Relaxed structures: amorphous Si63Al37 oxide

A learned potential made each cell by melting and quenching, and set its density. DFT then relaxed only the atoms.

A cell of the glass (Al10O51Si18), relaxed in r2SCAN:
79
Lattice="10.3755 0 0 0 10.3755 0 0 0 10.3755" pbc="T T T"
Si 0.927 3.511 0.397
O 1.157 0.059 0.455
O 7.455 7.853 0.56
O 7.692 3.381 0.723
O 2.026 2.474 0.946
Si 5.149 0.345 1.159
O 3.597 0.567 1.287
O 4.948 6.594 1.253
Si 2.036 0.949 1.457
O 0.65 4.509 1.655
O 6.038 1.54 1.896
O 5.571 9.446 2.018
Al 6.751 3.189 2.096
Al 7.872 8.394 2.285
O 3.142 4.991 2.381
O 8.301 10.049 2.449
O 5.669 4.376 2.489
Si 4.634 5.583 2.481
O 9.31 7.559 2.756
O 1.497 0.735 2.935
Si 1.621 4.938 2.908
Al 7.212 0.775 3.072
O 1.282 6.476 3.323
O 7.746 2.485 3.487
O 6.681 7.98 3.651
Al 5.282 9.192 3.711
Si 0.048 7.347 3.856
O 4.819 6.287 3.977
O 1.415 3.984 4.186
Al 0.616 0.24 4.295
O 3.735 9.037 4.313
O 6.192 0.21 4.428
O 0.76 8.74 4.47
O 9.668 1.283 4.694
O 7.282 5.613 4.684
Si 6.173 6.805 4.698
Si 8.585 2.425 4.942
O 9.764 6.527 5.123
O 9.281 3.933 5.34
Al 2.456 8.933 5.402
Si 8.625 5.496 5.571
O 1.727 0.18 5.759
Al 0.824 3.842 5.791
Al 6.074 1.112 5.938
O 4.646 2.052 6.082
O 7.512 2.067 6.052
O 5.976 7.612 6.086
O 0.854 2.384 6.722
O 1.247 5.066 6.933
O 2.983 8.263 6.896
O 8.169 5.76 7.057
Si 1.526 1.018 7.179
O 6.157 -0.001 7.439
Si 4.083 2.395 7.544
Al 6.136 8.493 7.583
O 3.452 3.851 7.718
O 2.957 1.264 7.911
O 0.675 0.07 8.186
Si 2.242 4.847 8.175
Si 3.212 7.778 8.4
O 7.62 8.382 8.443
O 5.359 2.235 8.568
Si 7.983 5.413 8.628
O 2.98 6.214 8.615
O 8.398 3.865 8.66
Si 6.314 0.961 8.837
O 4.862 7.98 8.836
O 6.528 5.791 9.198
O 7.807 1.408 9.258
O 9.052 6.36 9.422
O 2.191 8.586 9.365
O 1.495 4.29 9.49
Si 0.892 9.553 9.535
Si 8.562 7.892 9.645
O 9.875 8.78 9.846
Si 8.482 2.79 9.856
O 5.664 0.097 10.028
Al 5.849 7.012 10.232
O 10.024 2.621 10.301

A cell of the glass (Al10O51Si18), relaxed in r2SCAN:
79
Lattice="10.3755 0 0 0 10.3755 0 0 0 10.3755" pbc="T T T"
O 7.852 5.146 0.006
Si 2.783 8.402 0.099
O 9.292 7.412 0.228
Si 6.266 5.32 0.405
Si 9.275 5.808 0.375
O 3.767 1.975 0.631
Si 5.375 2.287 0.552
O 5.704 3.839 0.813
O 4.117 8.768 0.933
O 1.87 3.744 1.038
O 7.408 9.444 1.13
O 1.745 7.787 1.2
O 1.232 1.304 1.321
O 8.788 1.352 1.301
O 6.092 6.438 1.543
Al 8.832 8.521 1.499
Si 2.469 2.372 1.628
O 6.124 1.379 1.667
Si 7.465 0.509 1.824
O 9.621 5.464 1.925
O 10.121 9.606 1.895
Si 10.209 0.825 1.994
Al 4.864 7.568 2.04
O 3.502 6.666 2.723
Si 2.144 7.541 2.798
O 8.504 7.621 3.098
O 2.882 2.298 3.153
Si 9.636 6.336 3.315
O 7.74 0.155 3.449
O 10.032 1.418 3.524
O 0.767 6.92 3.467
O 5.549 8.52 3.473
O 2.608 8.839 3.688
Al 7.129 8.115 4.261
Si 8.684 1.133 4.39
Al 4.136 9.226 4.386
O 9.041 5.581 4.575
Al 3.595 2.224 4.719
O 5.105 3.08 4.726
O 7.712 2.361 4.756
O 4.167 0.495 5.1
O 6.525 6.668 5.344
Si 6.422 2.946 5.582
O 7.619 8.913 5.743
O 9.2 0.488 5.792
Al 7.975 5.534 5.946
O 2.536 2.794 6.027
O 4.745 8.643 6.057
O 6.979 4.21 6.358
Si 5.505 7.229 6.555
O 10.345 2.574 6.736
Al 4.745 0.063 6.763
O 5.994 1.835 6.802
Si 1.424 3.215 7.062
Si 9.665 1.187 7.157
O 4.395 6.252 7.171
O 1.088 4.794 7.298
O 8.983 5.879 7.33
Si 7.521 8.88 7.355
O 6.566 7.62 7.727
O 6.416 10.121 7.797
O 0.459 0.271 7.918
O 3.559 0.428 7.916
Si 0.057 5.877 7.965
O 8.378 1.522 8.117
O 0.676 7.343 8.102
Si 6.777 1.34 8.165
O 8.853 9.061 8.198
O 1.699 2.589 8.648
Al 0.193 8.917 8.601
Al 2.088 0.718 8.69
Si 4.028 6.077 8.775
O 3.053 4.866 9.065
O 3.297 7.434 9.276
O 6.038 1.848 9.478
O 5.45 5.796 9.477
O 0.06 5.195 9.611
O 1.763 9.507 9.629
Al 1.704 4.114 9.764

A cell of the glass (Al10O49Si17), relaxed in r2SCAN:
76
Lattice="10.2315 0 0 0 10.2315 0 0 0 10.2315" pbc="T T T"
O 4.133 8.332 0.048
Al 0.675 2.808 0.304
Si 0.133 8.437 0.263
O 6.488 2.667 0.399
O 0.364 4.494 0.623
O 6.51 7.009 0.646
O 9.574 7.054 0.615
O 3.045 6.054 0.973
O 8.104 4.927 1.098
Si 9.668 5.588 1.248
O 0.206 9.436 1.518
Si 6.772 5.88 1.679
Al 5.635 3.018 1.816
O 1.021 1.756 1.915
O 5.531 4.873 1.943
O 3.887 3.053 2.04
Al 3.601 4.929 2.16
Si 0.098 0.45 2.509
O 8.835 1.042 2.504
O 1.893 4.284 2.759
Al 2.379 2.626 2.881
O 9.963 5.879 2.89
O 6.586 2.454 3.13
O 7.394 6.426 3.077
Si 7.59 1.293 3.535
O 3.426 5.89 3.668
O 6.821 10.129 3.72
Al 1.604 5.676 3.812
O 4.617 8.634 3.908
Si 8.649 5.947 3.958
O 0.544 10.085 3.953
O 1.822 7.674 4.324
O 2.575 1.944 4.422
O 8.439 4.443 4.453
Al 3.647 7.377 4.542
Si 5.599 9.644 4.687
O 8.349 1.818 4.902
Si 1.282 9.085 5.017
O 8.988 7.061 5.051
O 4.813 0.747 5.205
O 0.864 5.011 5.216
Si 8.145 3.277 5.516
Si 3.284 1.096 5.585
O 2.525 9.868 5.665
O 6.267 8.913 5.934
O 3.96 6.909 6.17
O 6.753 3.384 6.297
O 0.354 8.614 6.273
O 6.97 5.94 6.438
Si 9.555 7.415 6.529
O 9.365 3.461 6.694
Si 0.411 4.656 6.683
Al 6.641 7.574 6.855
O 3.237 1.884 7.023
Si 6.477 4.652 7.298
O 10.047 6.067 7.294
O 8.32 8.114 7.417
O 0.762 1.437 7.517
O 1.545 3.95 7.549
O 4.885 4.831 7.605
Si 4.249 6.334 7.617
O 8.309 0.656 7.725
Al 9.428 1.932 7.92
Si 1.988 2.387 7.935
O 5.515 7.288 8.196
Si 8.251 9.493 8.485
O 7.379 4.445 8.605
O 3.048 6.488 8.646
O 9.602 9.238 9.331
O 6.905 9.275 9.279
O 2.046 2.427 9.553
O 9.325 2.592 9.607
Al 5.753 8.108 9.796
Al 7.782 3.513 9.983
Si 2.992 7.218 10.116
O 1.592 8.024 10.07

A cell of the glass (Al10O49Si17), relaxed in r2SCAN:
76
Lattice="10.2315 0 0 0 10.2315 0 0 0 10.2315" pbc="T T T"
O 2.687 0.995 0.097
Si 1.104 0.444 0.23
Al 6.541 1.075 0.224
Si 1.645 5.942 0.224
O 0.598 2.015 0.305
Al 9.194 2.769 0.273
Al 2.433 2.864 0.396
O 5.672 7.246 0.412
O 1.501 4.377 0.578
Si 4.931 8.678 0.614
O 5.749 2.697 0.7
O 7.909 6.126 0.704
O 6.011 9.833 0.945
Si 6.52 6.368 1.479
O 0.804 9.804 1.547
O 8.957 3.707 1.658
O 2.314 6.362 1.703
O 3.318 3.397 1.978
O 5.697 5.133 2.04
Al 5.117 3.477 2.174
O 4.296 8.368 2.17
Al 2.182 4.669 2.55
O 6.904 7.385 2.857
O 9.457 8.097 2.895
Si 0.491 9.127 3.018
Si 9.374 4.14 3.123
Al 3.098 7.32 3.192
O 0.728 4.237 3.326
O 5.659 2.487 3.438
O 8.695 5.594 3.433
Al 5.613 8.628 3.409
O 1.781 8.355 3.565
Si 8.445 7.139 3.713
O 6.261 10.116 3.835
O 0.015 0.08 4.012
O 3.034 5.53 3.987
O 8.707 3.045 4.089
Si 5.851 1.302 4.494
O 4.527 7.814 4.571
O 1.852 1.486 5.181
O 4.461 1.033 5.287
O 8.309 7.444 5.262
Si 0.473 0.7 5.435
O 6.987 1.712 5.575
Si 8.35 2.575 5.573
Si 3.307 4.97 5.569
O 3.421 3.391 5.765
Si 3.217 1.768 5.995
O 4.72 5.666 5.986
O 9.569 1.637 6.083
Si 4.799 7.293 6.147
O 8.208 3.849 6.521
O 0.752 9.777 6.512
O 2.18 5.565 6.596
O 6.157 7.769 6.802
Al 7.879 7.6 6.964
O 3.525 7.727 7.075
O 3.115 1.188 7.494
Si 2.313 6.808 7.649
O 0.926 7.594 7.736
O 8.838 8.784 7.783
Si 0.182 9.036 7.813
Al 7.684 4.393 8.006
O 8.159 6.182 8.24
O 6.132 3.937 8.571
Al 3.759 0.475 8.931
O 5.356 1.33 9.035
O 2.578 6.304 9.192
O 0.681 9.851 9.151
O 8.928 4.189 9.342
Si 5.167 2.976 9.378
O 3.629 3.345 9.425
O 4.006 9.098 9.616
Si 8.906 5.819 9.722
O 8.141 1.485 10.135
O 0.11 6.435 10.123

A cell of the glass (Al10O49Si17), relaxed in r2SCAN:
76
Lattice="10.2315 0 0 0 10.2315 0 0 0 10.2315" pbc="T T T"
Si 9.192 9.77 0.295
O 4.307 2.559 0.465
O 0.556 4.464 0.62
Si 1.141 5.948 0.595
O 8.617 8.284 0.565
O 0.948 1.786 0.697
O 6.634 1.749 1.097
O 3.834 7.834 1.376
O 9.484 0.268 1.696
Si 5.108 1.857 1.697
Al 5.27 8.979 1.681
O 1.322 6.777 1.95
O 4.53 0.34 2.152
Si 0.604 1.067 2.172
O 1.79 0.07 2.384
Al 2.812 7.228 2.793
O 6.482 8.484 2.753
O 5.152 2.603 3.136
O 3.54 5.749 3.339
O 0.415 2.111 3.381
Al 3.178 10.164 3.411
O 3.223 8.525 3.831
O 8.48 6.593 3.88
Al 7.659 8.149 3.946
O 3.394 1.19 4.549
O 9.519 4.126 4.528
O 8.673 9.472 4.466
Si 4.507 2.333 4.641
Si 10.226 2.711 4.844
Si 3.649 5.317 4.855
Si 8.897 5.543 5.007
O 3.828 3.735 5.074
O 9.114 1.706 5.455
O 4.93 5.994 5.61
Si 8.971 0.124 5.748
O 2.343 5.849 5.655
O 6.878 7.838 5.687
O 5.601 1.89 5.766
O 1.212 2.828 5.946
O 7.513 5.242 5.891
O 9.957 6.161 6.061
Si 6.362 6.332 6.127
Si 1.195 6.098 6.749
O 10.193 9.863 6.659
O 7.618 0.005 6.761
Al 6.152 0.977 7.076
Al 7.026 8.597 7.338
Si 1.785 3.238 7.43
O 1.308 7.49 7.525
O 1.264 4.757 7.716
O 5.442 9.614 7.676
O 6.289 6.801 7.761
O 3.319 2.991 7.882
Al 0.151 8.693 7.879
O 8.644 8.04 8.23
O 0.95 2.322 8.58
O 6.18 1.84 8.675
O 5.708 4.361 8.666
O 3.72 7.988 8.922
Al 4.663 3.003 9.024
Si 4.414 9.452 9.008
O 3.19 0.3 9.067
Si 6.258 5.764 9.102
Al 1.607 0.869 9.496
O 0.338 9.729 9.481
O 8.079 0.308 9.646
O 7.776 5.918 9.662
Si 8.807 7.142 9.664
O 8.556 2.83 9.802
O 0.103 6.715 9.775
Si 7.369 1.752 9.89
Al 0.027 3.089 10.019
O 2.636 5.923 10.124
O 5.3 6.364 10.224
Si 3.817 6.998 10.197
O 5.468 9.422 10.215

A cell of the glass (Al10O49Si17), relaxed in r2SCAN:
76
Lattice="10.2315 0 0 0 10.2315 0 0 0 10.2315" pbc="T T T"
O 9.743 8.913 -0.001
O 9.04 1.285 0.059
Si 9.855 2.705 0.127
O 3.392 4.814 0.209
Si 8.557 9.995 0.241
O 8.781 3.916 0.421
O 3.481 1.123 0.618
O 1.991 7.095 0.561
Si 4.817 1.942 1.115
O 0.738 2.731 1.277
Si 2.934 5.874 1.297
O 5.84 0.701 1.386
O 8.984 6.368 1.42
O 6.535 7.679 1.531
Al 0.496 6.807 1.644
Si 8.532 4.757 1.777
O 8.18 9.859 1.941
O 4.148 6.488 2.07
O 6.948 4.81 2.245
O 1.584 5.39 2.164
O 4.856 2.91 2.429
Al 8.16 7.825 2.386
Si 7.054 0.807 2.462
O 7.393 2.382 2.529
Al 0.876 3.703 2.707
Al 5.763 6.537 2.82
O 10.14 7.908 2.921
O 9.509 4.353 2.973
Si 6.191 3.56 3.227
O 7.329 7.125 3.8
O 6.588 0.326 3.93
O 1.837 3.03 3.939
O 5.389 5.036 3.939
O 2.175 8.557 4.172
O 4.961 7.8 4.309
Si 0.555 8.254 4.437
O 6.418 2.876 4.743
O 9.884 9.496 4.935
Si 3.496 8.079 5.01
Si 6.721 1.346 5.23
Al 6.543 7.622 5.309
Si 2.469 2.772 5.383
Al 4.441 5.3 5.411
O 3.171 1.298 5.538
O 0.472 7.039 5.468
O 3.098 6.59 5.637
O 3.561 3.895 5.766
O 8.18 1.051 5.856
O 7.593 8.706 6.115
O 3.812 9.12 6.215
Si 8.805 9.793 6.159
O 5.63 0.864 6.308
O 5.664 6.359 6.416
O 1.298 2.714 6.513
Si 4.095 0.468 6.554
Al 1.533 6.525 6.763
O 9.618 9.813 7.54
O 1.267 5.075 7.607
Si 1.402 3.519 7.907
Si 5.215 6.318 8.054
O 1.303 7.708 8.086
O 3.88 0.651 8.157
O 5.081 4.717 8.31
O 3.71 6.857 8.263
O 2.873 3.185 8.565
Al 0.39 9.084 8.696
O 0.264 2.954 8.902
O 6.229 7.083 8.986
Si 4.109 3.887 9.302
Al 2.707 7.858 9.251
O 1.991 9.62 9.412
Si 3.451 0.091 9.608
O 7.21 9.577 9.749
O 4.273 8.906 9.932
O 5.12 2.866 10.053
Al 6.047 8.349 10.16
